Relaxed crystal structures

BaCd2O3 (Pmmn), relaxed in r2SCAN:
{"group": "Pmmn", "origin": 2, "cell": {"a": 4.633, "b": 11.505, "c": 3.613}, "sites": [["Ba", "2a", 0.25, 0.25, 0.2371], ["Cd", "4e", 0.25, 0.5632, 0.2577], ["O", "2b", 0.25, 0.75, 0.3737], ["O", "4e", 0.25, 0.0589, 0.762]]}

Ba2CdTeO6 (Fm-3m), relaxed in r2SCAN:
{"group": "Fm-3m", "cell": {"a": 8.371}, "sites": [["Ba", "8c", 0.25, 0.25, 0.25], ["Cd", "4b", 0.5, 0.5, 0.5], ["Te", "4a", 0, 0, 0], ["O", "24e", 0.2306, 0, 0]]}

BaGeO3 (Pm-3m), relaxed in r2SCAN:
{"group": "Pm-3m", "cell": {"a": 3.917}, "sites": [["Ba", "1b", 0.5, 0.5, 0.5], ["Ge", "1a", 0, 0, 0], ["O", "3d", 0.5, 0, 0]]}

CdTeO4 (P2/c), relaxed in r2SCAN:
{"group": "P2/c", "cell": {"a": 5.055, "b": 5.862, "c": 5.185, "beta": 94.43}, "sites": [["Cd", "2f", 0.5, 0.6728, 0.25], ["Te", "2e", 0, 0.1578, 0.25], ["O", "4g", 0.2031, 0.9044, 0.4446], ["O", "4g", 0.2464, 0.3651, 0.388]]}

CdGeO3 (R-3c), relaxed in r2SCAN:
{"group": "R-3c", "cell": {"a": 5.259, "c": 12.899}, "sites": [["Cd", "6a", 0, 0, 0.25], ["Ge", "6b", 0, 0, 0], ["O", "18e", 0.4171, 0, 0.25]]}

Cd3TeO6 (R3), relaxed in r2SCAN:
{"group": "R3", "cell": {"a": 5.592, "c": 14.31}, "sites": [["Te", "3a", 0, 0, 0], ["Cd", "3a", 0, 0, 0.5109], ["Cd", "3a", 0, 0, 0.2866], ["Cd", "3a", 0, 0, 0.7787], ["O", "9b", 0.2706, 0.3118, 0.0712], ["O", "9b", 0.7372, 0.7168, 0.9155]]}
